Relaxed surfaces of Ca3AlAs3 (Pnma)

Miller indices refer to the conventional cell with roughly a = 12.2 Å, b = 4.2 Å, c = 13.4 Å. A slab's termination, or an adsorbate's site, needn't be the most stable one. Unless it was free, the lattice is the bulk crystal's, which may come from another functional.

A (100) slab (4 Al, 12 As and 12 Ca atoms), relaxed in r2SCAN+rVV10:
28
Lattice="4.1837 0 0 0 13.349 0 0 0 27.1076" pbc="T T F"
As 3.138 8.373 7.557
Ca 1.046 10.429 7.649
Ca 1.046 6.738 8.722
As 3.138 11.858 9.234
Ca 3.138 1.441 9.834
Al 3.138 9.392 9.779
As 3.138 4.561 9.879
As 1.046 8.684 11.067
Al 1.046 3.994 11.187
Ca 1.046 11.892 11.319
As 1.046 1.524 11.743
Ca 3.138 6.664 12.237
Ca 3.138 2.874 13.257
As 1.046 5.019 13.468
As 3.138 11.694 13.639
Ca 1.046 9.549 13.85
Ca 1.046 13.339 14.87
As 3.138 8.199 15.365
Ca 3.138 5.217 15.789
Al 3.138 10.669 15.921
As 3.138 2.01 16.04
As 1.046 11.235 17.228
Al 1.046 2.718 17.329
Ca 1.046 8.115 17.274
As 1.046 5.183 17.874
Ca 3.138 0.064 18.386
Ca 3.138 3.754 19.458
As 1.046 1.698 19.55

A (100) slab with O added as an adsorbate (8 Al, 24 As, 24 Ca and 1 O atoms), relaxed in r2SCAN+rVV10 with the first 42 atoms held:
57
Lattice="8.3674 0 0 0 13.349 0 0 0 27.1076" pbc="T T F"
As 3.138 8.373 6.307
As 7.321 8.373 6.307
Ca 1.046 10.429 6.399
Ca 5.23 10.429 6.399
Ca 1.046 6.738 7.472
Ca 5.23 6.738 7.472
As 3.138 11.858 7.984
As 7.321 11.858 7.984
Al 3.138 9.392 8.529
Al 7.321 9.392 8.529
Ca 3.138 1.441 8.584
Ca 7.321 1.441 8.584
As 3.138 4.561 8.629
As 7.321 4.561 8.629
As 1.046 8.684 9.817
As 5.23 8.684 9.817
Al 1.046 3.994 9.937
Al 5.23 3.994 9.937
Ca 1.046 11.892 10.069
Ca 5.23 11.892 10.069
As 1.046 1.524 10.493
As 5.23 1.524 10.493
Ca 3.138 6.664 10.987
Ca 7.321 6.664 10.987
Ca 3.138 2.874 12.007
Ca 7.321 2.874 12.007
As 1.046 5.019 12.218
As 5.23 5.019 12.218
As 3.138 11.694 12.389
As 7.321 11.694 12.389
Ca 1.046 9.549 12.6
Ca 5.23 9.549 12.6
Ca 1.046 13.339 13.62
Ca 5.23 13.339 13.62
As 3.138 8.199 14.115
As 7.321 8.199 14.115
Ca 3.138 5.217 14.539
Ca 7.321 5.217 14.539
Al 3.138 10.669 14.671
Al 7.321 10.669 14.671
As 3.138 2.01 14.79
As 7.321 2.01 14.79
As 1.045 11.208 15.93
Al 1.047 2.826 16.004
Ca 1.046 8.158 16.021
Ca 5.23 8.16 16.017
As 5.23 11.241 15.98
Al 5.23 2.688 16.08
As 5.23 5.221 16.571
As 1.046 5.206 16.697
Ca 3.001 0.055 17.27
Ca 7.469 0.061 17.274
Ca 3.272 3.879 18.221
Ca 7.189 3.875 18.219
O 1.054 0.236 18.296
As 5.229 1.721 18.327
As 1.049 2.08 18.36

A (100) slab with O added as an adsorbate (8 Al, 24 As, 24 Ca and 1 O atoms), relaxed in r2SCAN+rVV10 with the first 42 atoms held:
57
Lattice="8.3674 0 0 0 13.349 0 0 0 27.1076" pbc="T T F"
As 3.138 8.373 6.307
As 7.321 8.373 6.307
Ca 1.046 10.429 6.399
Ca 5.23 10.429 6.399
Ca 1.046 6.738 7.472
Ca 5.23 6.738 7.472
As 3.138 11.858 7.984
As 7.321 11.858 7.984
Al 3.138 9.392 8.529
Al 7.321 9.392 8.529
Ca 3.138 1.441 8.584
Ca 7.321 1.441 8.584
As 3.138 4.561 8.629
As 7.321 4.561 8.629
As 1.046 8.684 9.817
As 5.23 8.684 9.817
Al 1.046 3.994 9.937
Al 5.23 3.994 9.937
Ca 1.046 11.892 10.069
Ca 5.23 11.892 10.069
As 1.046 1.524 10.493
As 5.23 1.524 10.493
Ca 3.138 6.664 10.987
Ca 7.321 6.664 10.987
Ca 3.138 2.874 12.007
Ca 7.321 2.874 12.007
As 1.046 5.019 12.218
As 5.23 5.019 12.218
As 3.138 11.694 12.389
As 7.321 11.694 12.389
Ca 1.046 9.549 12.6
Ca 5.23 9.549 12.6
Ca 1.046 13.339 13.62
Ca 5.23 13.339 13.62
As 3.138 8.199 14.115
As 7.321 8.199 14.115
Ca 3.138 5.217 14.539
Ca 7.321 5.217 14.539
Al 3.138 10.669 14.671
Al 7.321 10.669 14.671
As 3.138 2.01 14.79
As 7.321 2.01 14.79
Al 1.047 2.761 15.968
Ca 1.046 8.1 16.03
Ca 5.23 8.084 16.036
As 5.231 11.232 15.976
As 1.049 11.261 16.004
Al 5.226 2.79 16.149
As 1.045 5.168 16.571
As 5.228 5.206 16.672
Ca 3.266 0.055 17.1
Ca 7.189 0.059 17.103
As 1.045 1.576 18.217
As 5.225 1.73 18.35
Ca 2.987 3.749 18.367
Ca 7.476 3.747 18.374
O 1.049 3.085 19.286

A (100) slab with O added as an adsorbate (8 Al, 24 As, 24 Ca and 1 O atoms), relaxed in r2SCAN+rVV10 with the first 42 atoms held:
57
Lattice="8.3674 0 0 0 13.349 0 0 0 27.1076" pbc="T T F"
As 3.138 8.373 6.307
As 7.321 8.373 6.307
Ca 1.046 10.429 6.399
Ca 5.23 10.429 6.399
Ca 1.046 6.738 7.472
Ca 5.23 6.738 7.472
As 3.138 11.858 7.984
As 7.321 11.858 7.984
Al 3.138 9.392 8.529
Al 7.321 9.392 8.529
Ca 3.138 1.441 8.584
Ca 7.321 1.441 8.584
As 3.138 4.561 8.629
As 7.321 4.561 8.629
As 1.046 8.684 9.817
As 5.23 8.684 9.817
Al 1.046 3.994 9.937
Al 5.23 3.994 9.937
Ca 1.046 11.892 10.069
Ca 5.23 11.892 10.069
As 1.046 1.524 10.493
As 5.23 1.524 10.493
Ca 3.138 6.664 10.987
Ca 7.321 6.664 10.987
Ca 3.138 2.874 12.007
Ca 7.321 2.874 12.007
As 1.046 5.019 12.218
As 5.23 5.019 12.218
As 3.138 11.694 12.389
As 7.321 11.694 12.389
Ca 1.046 9.549 12.6
Ca 5.23 9.549 12.6
Ca 1.046 13.339 13.62
Ca 5.23 13.339 13.62
As 3.138 8.199 14.115
As 7.321 8.199 14.115
Ca 3.138 5.217 14.539
Ca 7.321 5.217 14.539
Al 3.138 10.669 14.671
Al 7.321 10.669 14.671
As 3.138 2.01 14.79
As 7.321 2.01 14.79
O 3.138 7.35 15.746
As 1.055 11.207 15.971
As 5.22 11.208 15.97
Al 1.028 2.661 16.096
Al 5.248 2.661 16.097
Ca 1.061 7.997 16.11
Ca 5.218 7.998 16.111
As 1 5.072 16.642
As 5.275 5.073 16.643
Ca 3.139 0.022 17.13
Ca 7.321 0.024 17.132
Ca 3.139 3.695 18.2
Ca 7.321 3.668 18.248
As 1.051 1.617 18.309
As 5.224 1.616 18.309

A (100) slab with O added as an adsorbate (8 Al, 24 As, 24 Ca and 1 O atoms), relaxed in r2SCAN+rVV10 with the first 42 atoms held:
57
Lattice="8.3674 0 0 0 13.349 0 0 0 27.1076" pbc="T T F"
As 3.138 8.373 6.307
As 7.321 8.373 6.307
Ca 1.046 10.429 6.399
Ca 5.23 10.429 6.399
Ca 1.046 6.738 7.472
Ca 5.23 6.738 7.472
As 3.138 11.858 7.984
As 7.321 11.858 7.984
Al 3.138 9.392 8.529
Al 7.321 9.392 8.529
Ca 3.138 1.441 8.584
Ca 7.321 1.441 8.584
As 3.138 4.561 8.629
As 7.321 4.561 8.629
As 1.046 8.684 9.817
As 5.23 8.684 9.817
Al 1.046 3.994 9.937
Al 5.23 3.994 9.937
Ca 1.046 11.892 10.069
Ca 5.23 11.892 10.069
As 1.046 1.524 10.493
As 5.23 1.524 10.493
Ca 3.138 6.664 10.987
Ca 7.321 6.664 10.987
Ca 3.138 2.874 12.007
Ca 7.321 2.874 12.007
As 1.046 5.019 12.218
As 5.23 5.019 12.218
As 3.138 11.694 12.389
As 7.321 11.694 12.389
Ca 1.046 9.549 12.6
Ca 5.23 9.549 12.6
Ca 1.046 13.339 13.62
Ca 5.23 13.339 13.62
As 3.138 8.199 14.115
As 7.321 8.199 14.115
Ca 3.138 5.217 14.539
Ca 7.321 5.217 14.539
Al 3.138 10.669 14.671
Al 7.321 10.669 14.671
As 3.138 2.01 14.79
As 7.321 2.01 14.79
Ca 5.229 8.124 16.032
Ca 1.046 8.225 16.03
As 1.046 11.247 15.972
As 5.229 11.235 15.976
Al 1.046 2.603 16.052
Al 5.228 2.768 16.164
As 1.044 5.172 16.541
As 5.228 5.231 16.642
Ca 3.186 0.115 17.161
Ca 7.273 0.115 17.161
As 1.046 1.671 18.273
Ca 2.995 3.879 18.333
Ca 7.463 3.881 18.329
As 5.23 1.777 18.365
O 1.047 5.081 18.377

A (100) slab with O added as an adsorbate (8 Al, 24 As, 24 Ca and 1 O atoms), relaxed in r2SCAN+rVV10 with the first 42 atoms held:
57
Lattice="8.3674 0 0 0 13.349 0 0 0 27.1076" pbc="T T F"
As 3.138 8.373 6.307
As 7.321 8.373 6.307
Ca 1.046 10.429 6.399
Ca 5.23 10.429 6.399
Ca 1.046 6.738 7.472
Ca 5.23 6.738 7.472
As 3.138 11.858 7.984
As 7.321 11.858 7.984
Al 3.138 9.392 8.529
Al 7.321 9.392 8.529
Ca 3.138 1.441 8.584
Ca 7.321 1.441 8.584
As 3.138 4.561 8.629
As 7.321 4.561 8.629
As 1.046 8.684 9.817
As 5.23 8.684 9.817
Al 1.046 3.994 9.937
Al 5.23 3.994 9.937
Ca 1.046 11.892 10.069
Ca 5.23 11.892 10.069
As 1.046 1.524 10.493
As 5.23 1.524 10.493
Ca 3.138 6.664 10.987
Ca 7.321 6.664 10.987
Ca 3.138 2.874 12.007
Ca 7.321 2.874 12.007
As 1.046 5.019 12.218
As 5.23 5.019 12.218
As 3.138 11.694 12.389
As 7.321 11.694 12.389
Ca 1.046 9.549 12.6
Ca 5.23 9.549 12.6
Ca 1.046 13.339 13.62
Ca 5.23 13.339 13.62
As 3.138 8.199 14.115
As 7.321 8.199 14.115
Ca 3.138 5.217 14.539
Ca 7.321 5.217 14.539
Al 3.138 10.669 14.671
Al 7.321 10.669 14.671
As 3.138 2.01 14.79
As 7.321 2.01 14.79
O 3.142 9.085 15.822
As 1.004 11.346 15.912
As 5.273 11.346 15.912
Al 1.048 2.737 16.071
Al 5.228 2.736 16.07
Ca 1.074 8.207 16.098
Ca 5.208 8.207 16.099
As 1.054 5.21 16.616
As 5.222 5.208 16.615
Ca 3.138 0.077 17.129
Ca 7.321 0.071 17.11
Ca 3.138 3.771 18.208
Ca 7.321 3.772 18.198
As 1.045 1.719 18.291
As 5.231 1.719 18.29

A (100) slab (8 Al, 24 As and 24 Ca atoms), relaxed in r2SCAN+rVV10 with the first 42 atoms held:
56
Lattice="8.3674 0 0 0 13.349 0 0 0 27.1076" pbc="T T F"
As 3.138 8.373 6.307
As 7.321 8.373 6.307
Ca 1.046 10.429 6.399
Ca 5.23 10.429 6.399
Ca 1.046 6.738 7.472
Ca 5.23 6.738 7.472
As 3.138 11.858 7.984
As 7.321 11.858 7.984
Al 3.138 9.392 8.529
Al 7.321 9.392 8.529
Ca 3.138 1.441 8.584
Ca 7.321 1.441 8.584
As 3.138 4.561 8.629
As 7.321 4.561 8.629
As 1.046 8.684 9.817
As 5.23 8.684 9.817
Al 1.046 3.994 9.937
Al 5.23 3.994 9.937
Ca 1.046 11.892 10.069
Ca 5.23 11.892 10.069
As 1.046 1.524 10.493
As 5.23 1.524 10.493
Ca 3.138 6.664 10.987
Ca 7.321 6.664 10.987
Ca 3.138 2.874 12.007
Ca 7.321 2.874 12.007
As 1.046 5.019 12.218
As 5.23 5.019 12.218
As 3.138 11.694 12.389
As 7.321 11.694 12.389
Ca 1.046 9.549 12.6
Ca 5.23 9.549 12.6
Ca 1.046 13.339 13.62
Ca 5.23 13.339 13.62
As 3.138 8.199 14.115
As 7.321 8.199 14.115
Ca 3.138 5.217 14.539
Ca 7.321 5.217 14.539
Al 3.138 10.669 14.671
Al 7.321 10.669 14.671
As 3.138 2.01 14.79
As 7.321 2.01 14.79
Ca 1.046 8.111 16.024
Ca 5.23 8.115 16.023
As 1.046 11.233 15.979
As 5.23 11.234 15.977
Al 1.046 2.717 16.079
Al 5.23 2.715 16.08
As 1.046 5.183 16.622
As 5.23 5.182 16.624
Ca 3.134 0.062 17.139
Ca 7.325 0.062 17.139
Ca 3.137 3.751 18.206
Ca 7.322 3.751 18.207
As 1.046 1.697 18.301
As 5.23 1.698 18.3

A (100) slab with S added as an adsorbate (8 Al, 24 As, 24 Ca and 1 S atoms), relaxed in r2SCAN+rVV10 with the first 42 atoms held:
57
Lattice="8.3674 0 0 0 13.349 0 0 0 27.1076" pbc="T T F"
As 3.138 8.373 6.307
As 7.321 8.373 6.307
Ca 1.046 10.429 6.399
Ca 5.23 10.429 6.399
Ca 1.046 6.738 7.472
Ca 5.23 6.738 7.472
As 3.138 11.858 7.984
As 7.321 11.858 7.984
Al 3.138 9.392 8.529
Al 7.321 9.392 8.529
Ca 3.138 1.441 8.584
Ca 7.321 1.441 8.584
As 3.138 4.561 8.629
As 7.321 4.561 8.629
As 1.046 8.684 9.817
As 5.23 8.684 9.817
Al 1.046 3.994 9.937
Al 5.23 3.994 9.937
Ca 1.046 11.892 10.069
Ca 5.23 11.892 10.069
As 1.046 1.524 10.493
As 5.23 1.524 10.493
Ca 3.138 6.664 10.987
Ca 7.321 6.664 10.987
Ca 3.138 2.874 12.007
Ca 7.321 2.874 12.007
As 1.046 5.019 12.218
As 5.23 5.019 12.218
As 3.138 11.694 12.389
As 7.321 11.694 12.389
Ca 1.046 9.549 12.6
Ca 5.23 9.549 12.6
Ca 1.046 13.339 13.62
Ca 5.23 13.339 13.62
As 3.138 8.199 14.115
As 7.321 8.199 14.115
Ca 3.138 5.217 14.539
Ca 7.321 5.217 14.539
Al 3.138 10.669 14.671
Al 7.321 10.669 14.671
As 3.138 2.01 14.79
As 7.321 2.01 14.79
Ca 5.23 8.135 16.037
As 1.046 11.251 15.978
As 5.23 11.255 15.976
Al 1.046 2.547 16.121
Al 5.228 2.751 16.127
Ca 1.046 8.127 16.144
As 1.047 5.096 16.391
As 5.23 5.214 16.621
Ca 3.166 0.093 17.177
Ca 7.292 0.093 17.177
As 5.229 1.772 18.348
Ca 3.097 3.877 18.309
Ca 7.361 3.875 18.308
As 1.046 1.716 18.359
S 1.046 5.932 18.491

A (100) slab with S added as an adsorbate (8 Al, 24 As, 24 Ca and 1 S atoms), relaxed in r2SCAN+rVV10 with the first 42 atoms held:
57
Lattice="8.3674 0 0 0 13.349 0 0 0 27.1076" pbc="T T F"
As 3.138 8.373 6.307
As 7.321 8.373 6.307
Ca 1.046 10.429 6.399
Ca 5.23 10.429 6.399
Ca 1.046 6.738 7.472
Ca 5.23 6.738 7.472
As 3.138 11.858 7.984
As 7.321 11.858 7.984
Al 3.138 9.392 8.529
Al 7.321 9.392 8.529
Ca 3.138 1.441 8.584
Ca 7.321 1.441 8.584
As 3.138 4.561 8.629
As 7.321 4.561 8.629
As 1.046 8.684 9.817
As 5.23 8.684 9.817
Al 1.046 3.994 9.937
Al 5.23 3.994 9.937
Ca 1.046 11.892 10.069
Ca 5.23 11.892 10.069
As 1.046 1.524 10.493
As 5.23 1.524 10.493
Ca 3.138 6.664 10.987
Ca 7.321 6.664 10.987
Ca 3.138 2.874 12.007
Ca 7.321 2.874 12.007
As 1.046 5.019 12.218
As 5.23 5.019 12.218
As 3.138 11.694 12.389
As 7.321 11.694 12.389
Ca 1.046 9.549 12.6
Ca 5.23 9.549 12.6
Ca 1.046 13.339 13.62
Ca 5.23 13.339 13.62
As 3.138 8.199 14.115
As 7.321 8.199 14.115
Ca 3.138 5.217 14.539
Ca 7.321 5.217 14.539
Al 3.138 10.669 14.671
Al 7.321 10.669 14.671
As 3.138 2.01 14.79
As 7.321 2.01 14.79
Al 1.045 2.802 16.007
Ca 1.046 8.108 16.031
Ca 5.229 8.093 16.032
As 5.23 11.229 15.975
As 1.046 11.262 15.988
Al 5.229 2.752 16.115
As 1.046 5.185 16.587
As 5.228 5.201 16.634
Ca 3.257 0.029 17.112
Ca 7.204 0.03 17.112
As 1.047 1.549 18.21
As 5.23 1.713 18.314
Ca 3.105 3.799 18.327
Ca 7.351 3.801 18.323
S 1.039 3.03 19.928

A (100) slab with S added as an adsorbate (8 Al, 24 As, 24 Ca and 1 S atoms), relaxed in r2SCAN+rVV10 with the first 42 atoms held:
57
Lattice="8.3674 0 0 0 13.349 0 0 0 27.1076" pbc="T T F"
As 3.138 8.373 6.307
As 7.321 8.373 6.307
Ca 1.046 10.429 6.399
Ca 5.23 10.429 6.399
Ca 1.046 6.738 7.472
Ca 5.23 6.738 7.472
As 3.138 11.858 7.984
As 7.321 11.858 7.984
Al 3.138 9.392 8.529
Al 7.321 9.392 8.529
Ca 3.138 1.441 8.584
Ca 7.321 1.441 8.584
As 3.138 4.561 8.629
As 7.321 4.561 8.629
As 1.046 8.684 9.817
As 5.23 8.684 9.817
Al 1.046 3.994 9.937
Al 5.23 3.994 9.937
Ca 1.046 11.892 10.069
Ca 5.23 11.892 10.069
As 1.046 1.524 10.493
As 5.23 1.524 10.493
Ca 3.138 6.664 10.987
Ca 7.321 6.664 10.987
Ca 3.138 2.874 12.007
Ca 7.321 2.874 12.007
As 1.046 5.019 12.218
As 5.23 5.019 12.218
As 3.138 11.694 12.389
As 7.321 11.694 12.389
Ca 1.046 9.549 12.6
Ca 5.23 9.549 12.6
Ca 1.046 13.339 13.62
Ca 5.23 13.339 13.62
As 3.138 8.199 14.115
As 7.321 8.199 14.115
Ca 3.138 5.217 14.539
Ca 7.321 5.217 14.539
Al 3.138 10.669 14.671
Al 7.321 10.669 14.671
As 3.138 2.01 14.79
As 7.321 2.01 14.79
As 5.229 11.386 15.855
As 1.049 11.255 15.976
Al 1.042 2.719 16.08
Al 5.23 2.697 16.08
Ca 1.04 8.14 16.061
Ca 5.232 8.059 16.136
As 5.229 5.149 16.612
As 1.045 5.186 16.618
Ca 7.335 0.039 17.234
Ca 3.113 0.052 17.223
S 5.237 10.301 17.811
Ca 3.14 3.767 18.212
Ca 7.315 3.766 18.213
As 1.042 1.722 18.315
As 5.227 1.695 18.305

A (100) slab with S added as an adsorbate (8 Al, 24 As, 24 Ca and 1 S atoms), relaxed in r2SCAN+rVV10 with the first 42 atoms held:
57
Lattice="8.3674 0 0 0 13.349 0 0 0 27.1076" pbc="T T F"
As 3.138 8.373 6.307
As 7.321 8.373 6.307
Ca 1.046 10.429 6.399
Ca 5.23 10.429 6.399
Ca 1.046 6.738 7.472
Ca 5.23 6.738 7.472
As 3.138 11.858 7.984
As 7.321 11.858 7.984
Al 3.138 9.392 8.529
Al 7.321 9.392 8.529
Ca 3.138 1.441 8.584
Ca 7.321 1.441 8.584
As 3.138 4.561 8.629
As 7.321 4.561 8.629
As 1.046 8.684 9.817
As 5.23 8.684 9.817
Al 1.046 3.994 9.937
Al 5.23 3.994 9.937
Ca 1.046 11.892 10.069
Ca 5.23 11.892 10.069
As 1.046 1.524 10.493
As 5.23 1.524 10.493
Ca 3.138 6.664 10.987
Ca 7.321 6.664 10.987
Ca 3.138 2.874 12.007
Ca 7.321 2.874 12.007
As 1.046 5.019 12.218
As 5.23 5.019 12.218
As 3.138 11.694 12.389
As 7.321 11.694 12.389
Ca 1.046 9.549 12.6
Ca 5.23 9.549 12.6
Ca 1.046 13.339 13.62
Ca 5.23 13.339 13.62
As 3.138 8.199 14.115
As 7.321 8.199 14.115
Ca 3.138 5.217 14.539
Ca 7.321 5.217 14.539
Al 3.138 10.669 14.671
Al 7.321 10.669 14.671
As 3.138 2.01 14.79
As 7.321 2.01 14.79
As 1.049 11.321 15.942
As 5.226 11.319 15.942
Al 0.992 2.716 16.118
Al 5.282 2.715 16.117
Ca 0.863 8.173 16.333
Ca 5.412 8.17 16.326
As 1.113 5.143 16.533
As 5.163 5.144 16.535
Ca 3.137 0.005 17.062
Ca 7.322 0.016 17.157
Ca 3.138 3.805 18.206
S 7.325 7.864 18.202
As 1.046 1.736 18.368
As 5.23 1.736 18.366
Ca 7.325 5.233 18.365
